Relaxed structures: P63/mcm Ti5Si3(10-10) on Im-3m W(110)

2 cells of Ti5Si3(10-10) on 11 of W(110), with [0001] along [1-13]; the film is strained by +2.6% and −0.4% in the plane and −0.3% along its normal. The learned potential PET-MAD placed the film on the substrate, for up to three pairs of terminations. DFT then relaxed up to 6 Å on each side of the interface, with the rest of the substrate held and the rest of the film rigid, and the same atoms of each slab alone.

The interface (24 Si, 40 Ti and 66 W atoms), relaxed in r2SCAN+rVV10:
130
Lattice="0.9119 5.1584 0 -14.5901 2.5792 0 0 0 38.4" pbc="T T F"
W -7.294 1.292 6.998
W -4.559 1.292 6.998
W -1.823 1.292 6.998
W -13.677 3.871 6.998
W -10.942 3.871 6.998
W -8.206 3.871 6.998
W -5.47 3.871 6.998
W -2.735 3.871 6.998
W 0.001 3.872 6.998
W -11.854 6.451 6.998
W -9.118 6.451 6.998
W 0.001 0.001 9.149
W -11.853 2.58 9.149
W -9.118 2.58 9.149
W -6.382 2.58 9.149
W -3.646 2.58 9.149
W -0.911 2.58 9.149
W -12.765 5.16 9.149
W -10.029 5.16 9.149
W -7.294 5.16 9.149
W -4.558 5.16 9.149
W -1.822 5.16 9.149
W -7.295 1.29 11.377
W -4.559 1.29 11.377
W -1.824 1.29 11.377
W -13.678 3.869 11.377
W -10.943 3.869 11.377
W -8.207 3.869 11.377
W -5.471 3.869 11.377
W -2.736 3.869 11.377
W 0 3.869 11.377
W -11.854 6.448 11.377
W -9.119 6.448 11.377
W -11.848 2.567 13.604
W -9.107 2.58 13.609
W -6.376 2.588 13.624
W -3.643 2.587 13.625
W -0.912 2.573 13.61
W -12.766 5.146 13.598
W 0.907 5.148 13.608
W -10.021 5.15 13.601
W -7.284 5.163 13.62
W -4.553 5.17 13.621
W -1.822 5.16 13.618
W -4.55 1.323 15.848
W -13.683 3.822 15.822
W 0.012 3.832 15.835
W -10.937 3.851 15.805
W -2.714 3.88 15.848
W -11.85 6.414 15.81
W -9.108 6.441 15.834
W -7.288 1.316 15.87
W -1.807 1.288 15.873
W -8.182 3.889 15.852
W -5.465 3.907 15.876
W -9.175 2.63 18.011
W -12.797 5.001 18
W -10.037 5.16 18.017
W -4.498 5.248 18.037
W -1.713 5.2 18.05
W -11.842 2.517 18.096
W -0.916 2.543 18.144
W -3.654 2.616 18.106
W -13.568 7.586 18.074
W -6.396 2.677 18.157
W -7.265 5.252 18.203
Si -11.941 5.989 20.025
Si -0.985 0.797 20.085
Si -8.038 1.956 20.123
Si -4.931 3.82 20.056
Ti -10.193 3.85 20.361
Ti -2.566 4.895 20.443
Ti -9.509 6.436 20.401
Ti -2.818 2.34 20.584
Ti -5.695 1.357 20.677
Ti -13.052 3.367 20.671
Ti 0.06 3.407 20.665
Ti -7.268 4.436 20.879
Si -11.219 2.706 22.488
Si -1.776 3.613 22.546
Ti -4.495 3.994 22.539
Si -9.134 4.917 22.532
Ti -11.789 5.47 22.509
Ti -1.238 0.818 22.562
Si -3.938 1.182 22.564
Ti -8.551 2.169 22.563
Ti -5.841 1.651 24.161
Ti -13.121 2.941 24.165
Ti 0.106 3.266 24.173
Ti -7.209 4.558 24.161
Ti -2.873 2.438 24.625
Ti -9.717 6.359 24.629
Ti -10.161 3.771 24.654
Ti -2.405 5.013 24.686
Si -0.88 0.78 25.053
Si -8.175 2.069 25.053
Si -4.856 4.141 25.052
Si -12.151 5.431 25.052
Si -4.528 1.424 26.435
Si -11.823 2.714 26.435
Si -1.208 3.496 26.436
Si -8.503 4.785 26.436
Ti -6.516 3.104 26.819
Ti -13.811 4.394 26.819
Ti -6.058 5.684 26.815
Ti -13.353 6.973 26.815
Ti -2.19 1.005 27.335
Ti -9.486 2.294 27.335
Ti -3.548 3.907 27.335
Ti -10.844 5.197 27.335
Si -0.26 0.668 28.945
Ti -4.89 1.49 28.918
Si -7.555 1.957 28.945
Ti -12.185 2.779 28.918
Ti -0.846 3.429 28.919
Si -5.475 4.256 28.946
Ti -8.142 4.719 28.919
Si -12.771 5.546 28.946
Ti -2.163 1.018 30.599
Ti -9.458 2.308 30.599
Ti -3.572 3.923 30.602
Ti -10.867 5.213 30.602
Ti -6.515 3.109 31.039
Ti -13.81 4.399 31.039
Ti -6.053 5.688 31.046
Ti -13.347 6.978 31.046
Si -4.555 1.442 31.45
Si -11.85 2.732 31.45
Si -1.173 3.505 31.452
Si -8.468 4.794 31.452

The strained slab of P63/mcm Ti5Si3(10-10) alone (24 Si and 40 Ti atoms), relaxed in r2SCAN+rVV10:
64
Lattice="0.9119 5.1584 0 -14.5901 2.5792 0 0 0 25.6" pbc="T T F"
Si -0.844 0.773 7.076
Si -8.139 2.062 7.076
Si -4.795 4.131 7.074
Si -12.09 5.422 7.074
Ti -2.822 2.451 7.475
Ti -10.117 3.74 7.474
Ti -2.362 5.027 7.476
Ti -9.657 6.317 7.478
Ti -5.764 1.641 7.928
Ti -13.059 2.931 7.928
Ti 0.126 3.261 7.929
Ti -7.169 4.55 7.929
Ti -1.228 0.835 9.611
Si -3.861 1.303 9.578
Ti -8.523 2.124 9.611
Si -11.156 2.594 9.578
Si -1.778 3.593 9.578
Ti -4.411 4.059 9.61
Si -9.073 4.881 9.578
Ti -11.707 5.349 9.61
Ti -5.784 1.641 11.213
Ti -13.079 2.931 11.213
Ti 0.144 3.253 11.213
Ti -7.151 4.543 11.213
Ti -2.819 2.448 11.717
Ti -10.114 3.737 11.718
Ti -2.364 5.027 11.718
Ti -9.659 6.316 11.717
Si -0.832 0.767 12.11
Si -8.127 2.057 12.11
Si -4.807 4.129 12.109
Si -12.102 5.418 12.109
Si -4.48 1.411 13.492
Si -11.775 2.701 13.492
Si -1.159 3.483 13.493
Si -8.455 4.773 13.493
Ti -6.467 3.091 13.876
Ti -13.763 4.381 13.876
Ti -6.01 5.671 13.872
Ti -13.305 6.961 13.872
Ti -2.142 0.992 14.392
Ti -9.437 2.282 14.392
Ti -3.5 3.894 14.392
Ti -10.795 5.184 14.392
Si -0.211 0.655 16.002
Ti -4.842 1.477 15.975
Si -7.506 1.945 16.002
Ti -12.137 2.767 15.975
Ti -0.798 3.417 15.976
Si -5.427 4.243 16.003
Ti -8.093 4.706 15.976
Si -12.722 5.533 16.003
Ti -2.115 1.005 17.656
Ti -9.41 2.295 17.656
Ti -3.524 3.911 17.659
Ti -10.819 5.2 17.659
Ti -6.467 3.096 18.096
Ti -13.762 4.386 18.096
Ti -6.004 5.676 18.103
Ti -13.299 6.965 18.103
Si -4.506 1.429 18.507
Si -11.801 2.719 18.507
Si -1.125 3.492 18.509
Si -8.42 4.782 18.509

The interface (24 Si, 40 Ti and 66 W atoms), relaxed in r2SCAN+rVV10:
130
Lattice="0.9119 5.1584 0 -14.5901 2.5792 0 0 0 38.4" pbc="T T F"
W -7.294 1.292 7.121
W -4.559 1.292 7.121
W -1.823 1.292 7.121
W -13.677 3.871 7.121
W -10.942 3.871 7.121
W -8.206 3.871 7.121
W -5.47 3.871 7.121
W -2.735 3.871 7.121
W 0.001 3.872 7.121
W -11.854 6.451 7.121
W -9.118 6.451 7.121
W 0.001 0.001 9.272
W -11.853 2.58 9.272
W -9.118 2.58 9.272
W -6.382 2.58 9.272
W -3.646 2.58 9.272
W -0.911 2.58 9.272
W -12.765 5.16 9.272
W -10.029 5.16 9.272
W -7.294 5.16 9.272
W -4.558 5.16 9.272
W -1.822 5.16 9.272
W -7.295 1.29 11.5
W -4.559 1.29 11.5
W -1.824 1.29 11.5
W -13.678 3.869 11.5
W -10.943 3.869 11.5
W -8.207 3.869 11.5
W -5.471 3.869 11.5
W -2.736 3.869 11.5
W 0 3.869 11.5
W -11.854 6.448 11.5
W -9.119 6.448 11.5
W -9.128 2.585 13.746
W -6.385 2.587 13.719
W -3.647 2.573 13.72
W -0.906 2.566 13.729
W -1.821 5.145 13.73
W -10.038 5.167 13.745
W -7.303 5.163 13.733
W -4.563 5.159 13.718
W -13.673 7.731 13.739
W -11.855 2.581 13.751
W -12.761 5.159 13.757
W -1.833 1.262 15.94
W -2.739 3.837 15.943
W -5.455 3.876 15.931
W -7.299 1.318 15.952
W -4.559 1.274 15.953
W -0.002 3.84 15.981
W -13.674 3.863 15.986
W -10.935 3.885 16.011
W -8.223 3.888 15.957
W -11.867 6.449 16.001
W -9.111 6.478 15.989
W -6.345 2.717 18.079
W 0.824 5.083 18.148
W -7.19 5.284 18.1
W -3.713 2.437 18.15
W -0.999 2.436 18.153
W -11.828 2.652 18.2
W -4.522 5.098 18.234
W -1.882 5.071 18.232
W -9.996 5.193 18.188
W -9.095 2.624 18.41
W -12.753 5.191 18.37
Ti -6.619 1.741 20.347
Ti -13.664 3.305 20.328
Ti -8.085 4.715 20.329
Ti -0.516 3.683 20.359
Si -1.546 1.123 20.485
Ti -10.857 4.018 20.583
Si -5.612 4.321 20.642
Ti -10.423 6.607 20.601
Ti -3.396 2.935 20.659
Ti -3.15 5.499 20.666
Si -12.788 5.736 21.028
Si -8.949 2.268 21.052
Si -5.147 1.857 22.463
Si -12.454 3.075 22.506
Si -1.909 3.964 22.495
Si -9.242 5.141 22.502
Ti 0.056 2.177 22.75
Ti -7.221 3.42 22.75
Ti 0.58 4.756 22.771
Ti -6.708 5.976 22.77
Ti -2.782 1.409 23.21
Ti -4.286 4.345 23.238
Ti -10.162 2.634 23.385
Ti -11.54 5.548 23.381
Si -0.935 1.025 24.922
Ti -5.582 1.834 24.95
Si -8.202 2.28 24.934
Si -6.177 4.581 24.926
Si -13.5 5.882 24.934
Ti -12.916 3.119 24.967
Ti -1.52 3.783 24.963
Ti -8.792 5.045 24.965
Ti -2.872 1.342 26.563
Ti -10.167 2.631 26.563
Ti -4.239 4.254 26.563
Ti -11.534 5.544 26.563
Ti 0.091 2.153 27.074
Ti -7.204 3.443 27.074
Ti 0.549 4.733 27.076
Ti -6.746 6.023 27.076
Si -5.218 1.767 27.461
Si -12.513 3.057 27.461
Si -1.891 3.833 27.46
Si -9.186 5.122 27.46
Si -1.557 1.114 28.84
Si -8.852 2.404 28.84
Si -5.552 4.479 28.841
Si -12.847 5.768 28.841
Ti -3.553 2.796 29.219
Ti -10.848 4.086 29.219
Ti -3.098 5.376 29.216
Ti -10.393 6.666 29.216
Ti -6.51 1.989 29.759
Ti -13.805 3.279 29.759
Ti -0.603 3.604 29.758
Ti -7.898 4.894 29.758
Ti -2.083 1.208 31.264
Si -4.613 1.658 31.348
Ti -9.378 2.498 31.264
Si -11.908 2.947 31.348
Ti -5.024 4.394 31.264
Ti -12.319 5.684 31.264
Si -2.495 3.942 31.35
Si -9.79 5.231 31.35

The strained slab of P63/mcm Ti5Si3(10-10) alone (24 Si and 40 Ti atoms), relaxed in r2SCAN+rVV10:
64
Lattice="0.9119 5.1584 0 -14.5901 2.5792 0 0 0 25.6" pbc="T T F"
Ti -6.401 1.968 7.311
Ti -13.696 3.257 7.311
Ti -0.729 3.625 7.311
Ti -8.024 4.915 7.311
Si -1.575 1.115 7.674
Si -8.87 2.404 7.673
Si -5.556 4.478 7.673
Si -12.851 5.767 7.673
Ti -3.566 2.796 7.766
Ti -10.861 4.086 7.765
Ti -3.11 5.375 7.766
Ti -10.405 6.665 7.766
Si -5.184 1.752 9.504
Si -12.479 3.042 9.504
Si -1.947 3.84 9.503
Si -9.242 5.129 9.503
Ti 0.082 2.151 9.682
Ti -7.213 3.441 9.682
Ti 0.538 4.73 9.681
Ti -6.757 6.02 9.681
Ti -2.815 1.333 10.239
Ti -10.11 2.623 10.239
Ti -4.316 4.258 10.239
Ti -11.611 5.548 10.239
Si -0.928 0.998 11.887
Ti -5.64 1.834 11.938
Si -8.223 2.288 11.887
Ti -12.935 3.123 11.938
Ti -1.491 3.758 11.938
Si -6.203 4.594 11.887
Ti -8.786 5.048 11.938
Si -13.498 5.883 11.887
Ti -2.882 1.339 13.524
Ti -10.177 2.629 13.524
Ti -4.249 4.252 13.523
Ti -11.544 5.542 13.523
Ti 0.082 2.151 14.034
Ti -7.213 3.441 14.034
Ti 0.539 4.731 14.036
Ti -6.756 6.021 14.036
Si -5.228 1.765 14.422
Si -12.523 3.054 14.422
Si -1.901 3.831 14.42
Si -9.196 5.12 14.42
Si -1.566 1.112 15.8
Si -8.861 2.402 15.8
Si -5.561 4.476 15.802
Si -12.857 5.766 15.802
Ti -3.562 2.794 16.179
Ti -10.858 4.084 16.179
Ti -3.108 5.374 16.176
Ti -10.403 6.663 16.176
Ti -6.52 1.987 16.719
Ti -13.815 3.276 16.719
Ti -0.613 3.602 16.718
Ti -7.907 4.891 16.718
Ti -2.092 1.206 18.224
Ti -9.388 2.496 18.224
Ti -5.034 4.392 18.224
Ti -12.329 5.681 18.224
Si -4.623 1.655 18.308
Si -11.918 2.945 18.308
Si -2.505 3.94 18.31
Si -9.8 5.229 18.31

The interface (24 Si, 40 Ti and 66 W atoms), relaxed in r2SCAN+rVV10:
130
Lattice="0.9119 5.1584 0 -14.5901 2.5792 0 0 0 38.4" pbc="T T F"
W -7.294 1.292 7.153
W -4.559 1.292 7.153
W -1.823 1.292 7.153
W -13.677 3.871 7.153
W -10.942 3.871 7.153
W -8.206 3.871 7.153
W -5.47 3.871 7.153
W -2.735 3.871 7.153
W 0.001 3.872 7.153
W -11.854 6.451 7.153
W -9.118 6.451 7.153
W 0.001 0.001 9.305
W -11.853 2.58 9.305
W -9.118 2.58 9.305
W -6.382 2.58 9.305
W -3.646 2.58 9.305
W -0.911 2.58 9.305
W -12.765 5.16 9.305
W -10.029 5.16 9.305
W -7.294 5.16 9.305
W -4.558 5.16 9.305
W -1.822 5.16 9.305
W -7.295 1.29 11.532
W -4.559 1.29 11.532
W -1.824 1.29 11.532
W -13.678 3.869 11.532
W -10.943 3.869 11.532
W -8.207 3.869 11.532
W -5.471 3.869 11.532
W -2.736 3.869 11.532
W 0 3.869 11.532
W -11.854 6.448 11.532
W -9.119 6.448 11.532
W -0.001 0.019 13.765
W -11.847 2.591 13.767
W -9.129 2.569 13.766
W -6.385 2.561 13.764
W -3.643 2.578 13.781
W -0.919 2.588 13.772
W -7.303 5.14 13.761
W -12.761 5.178 13.762
W -10.032 5.159 13.771
W -4.555 5.151 13.772
W -1.831 5.161 13.781
W -4.548 1.272 16.023
W -1.84 1.31 16.026
W -8.235 3.825 15.985
W -5.478 3.822 15.982
W -13.657 3.919 15.969
W -10.936 3.877 16.024
W -2.737 3.869 16.045
W 0 3.918 15.985
W -9.131 6.443 16.024
W -6.409 6.4 15.969
W -11.831 6.498 15.985
W -0.855 2.686 18.148
W -7.349 5.039 18.146
W -4.62 5.056 18.14
W -12.714 5.281 18.14
W -6.457 2.457 18.182
W -14.53 2.704 18.183
W -9.161 2.484 18.262
W -11.822 2.683 18.274
W -10.037 5.165 18.32
W -3.683 2.541 18.37
W -1.807 5.199 18.374
Si -5.521 3.623 20.193
Si -13.419 4.065 20.189
Si -0.017 4.175 20.207
Si -6.724 6.308 20.193
Ti -1.566 1.777 20.414
Ti -8.282 3.832 20.357
Ti -3.977 6.012 20.41
Ti -11.858 6.528 20.359
Ti -11.248 3.925 21.701
Ti -8.899 6.441 21.699
Ti -3.881 2.877 22.016
Ti -1.668 4.916 22.018
Ti -6.782 2.157 22.353
Ti -14.265 3.056 22.357
Ti -6.396 4.724 22.402
Ti -13.749 5.648 22.407
Si -8.882 3.715 22.784
Si -11.262 6.649 22.786
Si -1.587 2.24 22.899
Si -3.964 5.549 22.896
Si -12.519 4.179 24.142
Si -7.622 6.198 24.14
Si -5.226 3.079 24.22
Si -0.326 4.722 24.222
Ti -10.529 2.607 24.545
Ti -2.775 3.897 24.595
Ti -10.068 5.185 24.567
Ti -3.234 1.319 24.654
Ti -0.251 2.057 25.131
Ti -7.574 3.503 25.079
Ti -5.3 5.742 25.128
Ti -12.569 6.873 25.08
Si -2.221 2.469 26.712
Ti -4.841 2.916 26.712
Si -9.516 3.759 26.712
Ti -12.136 4.205 26.712
Ti -0.715 4.874 26.712
Si -3.331 5.325 26.711
Ti -8.01 6.164 26.712
Si -10.626 6.615 26.711
Ti -0.289 2.129 28.306
Ti -7.584 3.419 28.306
Ti -5.264 5.663 28.304
Ti -12.559 6.952 28.304
Ti -3.233 1.317 28.886
Ti -10.528 2.606 28.886
Ti -2.776 3.896 28.889
Ti -10.071 5.186 28.889
Si -5.25 3.003 29.168
Si -12.545 4.293 29.168
Si -0.301 4.794 29.167
Si -7.596 6.083 29.167
Si -1.585 2.356 30.742
Si -8.88 3.645 30.742
Si -3.97 5.441 30.737
Si -11.265 6.73 30.737
Ti -6.881 1.963 30.919
Ti -14.177 3.253 30.919
Ti -6.424 4.541 30.915
Ti -13.719 5.831 30.915
Ti -4.011 2.788 31.349
Ti -11.306 4.077 31.349
Ti -1.544 5.007 31.346
Ti -8.839 6.296 31.346

The strained slab of P63/mcm Ti5Si3(10-10) alone (24 Si and 40 Ti atoms), relaxed in r2SCAN+rVV10:
64
Lattice="0.9119 5.1584 0 -14.5901 2.5792 0 0 0 25.6" pbc="T T F"
Si -5.883 3.123 7.239
Si -13.177 4.419 7.239
Si 0.304 4.683 7.239
Si -6.99 5.979 7.239
Ti -1.126 2.279 7.338
Ti -8.42 3.573 7.338
Ti -4.453 5.529 7.338
Ti -11.747 6.823 7.338
Ti -3.951 2.781 8.848
Ti -11.246 4.072 8.848
Ti -1.627 5.03 8.848
Ti -8.922 6.321 8.848
Ti -6.892 1.972 9.387
Ti -14.187 3.261 9.385
Ti -6.437 4.551 9.388
Ti -13.732 5.841 9.39
Si -1.603 2.365 9.769
Si -8.897 3.656 9.769
Si -3.975 5.445 9.769
Si -11.27 6.736 9.769
Si -5.238 3.009 11.159
Si -12.533 4.298 11.159
Si -0.34 4.806 11.16
Si -7.635 6.094 11.16
Ti -3.245 1.327 11.539
Ti -10.54 2.617 11.539
Ti -2.788 3.906 11.538
Ti -10.084 5.196 11.538
Ti -0.286 2.136 12.064
Ti -7.581 3.425 12.064
Ti -5.291 5.678 12.064
Ti -12.586 6.967 12.064
Si -2.233 2.479 13.675
Ti -4.853 2.925 13.674
Si -9.528 3.769 13.675
Ti -12.148 4.215 13.674
Ti -0.727 4.884 13.675
Si -3.343 5.335 13.674
Ti -8.022 6.174 13.675
Si -10.639 6.625 13.674
Ti -0.301 2.139 15.269
Ti -7.596 3.428 15.269
Ti -5.276 5.672 15.267
Ti -12.571 6.962 15.267
Ti -3.245 1.327 15.848
Ti -10.54 2.616 15.848
Ti -2.788 3.906 15.852
Ti -10.083 5.196 15.852
Si -5.262 3.013 16.13
Si -12.557 4.303 16.13
Si -0.314 4.804 16.13
Si -7.609 6.093 16.13
Si -1.597 2.365 17.705
Si -8.893 3.655 17.705
Si -3.983 5.45 17.7
Si -11.278 6.74 17.7
Ti -6.894 1.973 17.881
Ti -14.189 3.262 17.881
Ti -6.436 4.551 17.878
Ti -13.731 5.84 17.878
Ti -4.024 2.797 18.311
Ti -11.319 4.087 18.311
Ti -1.557 5.017 18.309
Ti -8.852 6.306 18.309
